Relaxed crystal structures

CaZnSiO4·H2O (Cc), relaxed in r2SCAN:
{"group": "Cc", "cell": {"a": 5.111, "b": 15.859, "c": 5.413, "beta": 103.27}, "sites": [["Ca", "4a", 0, 0.0726, 0], ["Zn", "4a", 0.1545, 0.2495, 0.3603], ["H", "4a", 0.2994, 0.0826, 0.5793], ["H", "4a", 0.4717, 0.0125, 0.7533], ["Si", "4a", 0.1647, 0.3619, 0.8788], ["O", "4a", 0.2563, 0.4547, 0.8063], ["O", "4a", 0.2809, 0.3405, 0.1774], ["O", "4a", 0.293, 0.0418, 0.7153], ["O", "4a", 0.2911, 0.2927, 0.7068], ["O", "4a", 0.3365, 0.1438, 0.3112]]}
